Relaxed surfaces of TeBi4 (P-3m1)

Miller indices refer to the conventional cell with roughly a = 4.4 Å, c = 29.1 Å. A slab's termination, or an adsorbate's site, needn't be the most stable one. Unless it was free, the lattice is the bulk crystal's, which may come from another functional.

A (0001) slab (12 Bi and 3 Te atoms), relaxed in r2SCAN+rVV10 with the first 9 atoms held:
15
Lattice="4.489 0 0 -2.2445 3.8876 0 0 0 42.2149" pbc="T T F"
Bi 0 2.592 12.856
Te 2.244 1.296 14.535
Bi 0 0 17.039
Bi 0 2.592 18.666
Bi 2.244 1.296 21.134
Bi 0 0 22.76
Bi 0 2.592 25.198
Bi 2.244 1.296 26.826
Bi 0 0 29.264
Te 0 2.592 7.239
Bi 2.244 1.296 8.88
Te 0 0 10.896
Bi 0 2.592 30.882
Bi 2.244 1.296 33.388
Bi 0 0 35.012

A (01-15) slab (48 Bi and 12 Te atoms), relaxed in r2SCAN+rVV10 with the first 30 atoms held:
60
Lattice="4.489 0 0 -2.2445 35.9642 0 0 0 24.6855" pbc="T T F"
Te 0 25.187 10.501
Bi 0 5.824 10.618
Bi 0 10.644 10.602
Bi 0 15.465 10.585
Bi 0 20.31 10.553
Bi 0 0.977 10.651
Bi 2.244 27.3 10.684
Te 0 29.661 10.707
Bi 2.244 32.022 10.731
Bi 2.244 7.892 10.83
Bi 2.244 12.714 10.813
Bi 2.244 17.534 10.797
Bi 2.244 22.38 10.764
Bi 2.244 3.047 10.861
Te 0 34.135 10.914
Bi 2.244 22.411 13.824
Te 2.244 27.288 13.772
Bi 2.244 3.079 13.922
Bi 2.244 7.925 13.889
Bi 2.244 12.745 13.873
Bi 2.244 17.566 13.856
Bi 0 24.481 14.035
Bi 0 29.401 13.955
Te 2.244 31.762 13.978
Bi 0 34.123 14.002
Bi 0 5.148 14.132
Bi 0 9.993 14.1
Bi 0 14.815 14.084
Bi 0 19.635 14.068
Te 0 0.271 14.185
Bi 0 15.123 7.541
Bi 0 20.022 7.522
Te 2.242 22.988 7.54
Bi -0.001 25.006 7.525
Bi -0.001 0.673 7.633
Bi 0.001 5.482 7.571
Bi 0 10.289 7.555
Te 2.244 27.482 7.609
Bi -0.001 29.769 7.559
Bi 2.244 3.469 7.745
Bi 2.244 8.278 7.707
Bi 2.244 13.109 7.689
Bi 2.244 17.997 7.67
Te 2.246 31.873 7.675
Bi -0.003 34.592 7.824
Bi 2.245 21.989 16.941
Bi 2.247 26.83 16.861
Bi 2.245 7.462 17.015
Bi 2.245 12.35 16.997
Bi 2.245 17.18 16.979
Te -0.001 29.549 17.01
Te 2.247 2.471 17.145
Bi 0 10.335 17.144
Bi 0 15.169 17.13
Bi -0.001 19.976 17.114
Bi 0.001 24.785 17.053
Bi 2.246 31.654 17.127
Te 0 33.941 17.076
Bi 0.001 0.452 17.16
Bi 0 5.437 17.164

A (01-13) slab (36 Bi and 9 Te atoms), relaxed in r2SCAN+rVV10 with the first 17 atoms held:
45
Lattice="4.489 0 0 -2.2445 32.4286 0 0 0 25.7891" pbc="T T F"
Bi 2.244 23.301 10.857
Bi 2.244 7.729 11.304
Bi 0 25.286 11.481
Bi 0 10.498 11.626
Te 2.244 28.088 11.79
Bi 2.244 12.481 12.25
Bi 0 30.121 12.395
Bi 0 15.222 12.583
Te 0 0 12.895
Bi 2.244 17.207 13.206
Bi 2.244 2.308 13.394
Bi 0 19.948 13.539
Te 0 4.34 13.999
Bi 2.244 21.931 14.163
Bi 2.244 7.143 14.308
Bi 0 24.699 14.485
Bi 0 9.127 14.932
Bi 0 21.427 7.433
Bi 2.244 23.438 7.818
Bi 2.245 8.54 8.328
Bi 0 10.566 8.554
Te 0 26.551 8.569
Bi 2.245 28.577 8.771
Bi 2.246 13.447 9.286
Bi 0.001 15.467 9.433
Te -0.001 30.951 9.418
Bi 0 0.829 9.87
Bi 2.244 18.195 10.07
Te 2.244 2.874 10.314
Bi -0.001 20.237 10.288
Bi 0 5.675 10.965
Bi 2.244 26.754 14.824
Bi 2.245 12.192 15.501
Te 0 29.555 15.476
Bi 0.001 14.234 15.719
Bi 2.244 31.6 15.919
Te 2.245 1.477 16.372
Bi 2.243 16.961 16.356
Bi -0.001 18.982 16.503
Bi 0 3.852 17.019
Te 2.245 5.878 17.22
Bi 2.244 21.862 17.235
Bi 0 23.889 17.461
Bi 0 8.99 17.971
Bi 2.245 11.001 18.356

A (01-11) slab (36 Bi and 9 Te atoms), relaxed in r2SCAN+rVV10 with the first 17 atoms held:
45
Lattice="4.489 0 0 -2.2445 30.5075 0 0 0 25.7783" pbc="T T F"
Bi 2.244 28.88 10.837
Bi 2.244 6.601 11.086
Bi 0 14.86 11.331
Bi 2.244 23.117 11.577
Te 2.244 0.495 11.87
Bi 0 8.381 12.164
Bi 2.244 16.639 12.409
Bi 0 24.897 12.655
Bi 0 2.618 12.904
Bi 2.244 10.994 13.135
Bi 0 19.222 13.384
Te 2.244 27.545 13.621
Te 2.244 4.448 13.975
Bi 0 12.771 14.213
Bi 2.244 21 14.462
Bi 0 29.375 14.692
Bi 0 7.097 14.942
Bi -0.003 5.481 7.47
Bi 2.245 13.783 7.537
Bi 0.001 22.071 7.787
Bi 2.241 7.416 8.15
Te 2.244 30.339 8.209
Bi 0 15.653 8.366
Bi 2.245 23.946 8.652
Bi 2.244 1.803 9.011
Bi 0.001 10.089 9.46
Bi 2.245 18.348 9.717
Te 0.001 3.911 10.019
Bi 2.245 12.05 10.083
Te 0 26.874 10.184
Bi 0 20.322 10.321
Bi 2.245 15.562 15.476
Te 0 0.971 15.741
Bi 2.244 9.057 15.705
Bi 0 23.794 15.655
Bi 0.001 17.533 16.085
Bi 2.245 25.756 16.295
Bi 2.245 3.368 16.796
Bi -0.003 11.962 17.156
Bi 2.246 20.203 17.432
Te 0.001 5.213 17.569
Te -0.001 28.197 17.729
Bi 2.242 13.83 18.017
Bi 0.001 22.098 18.215
Bi 2.244 29.973 18.434
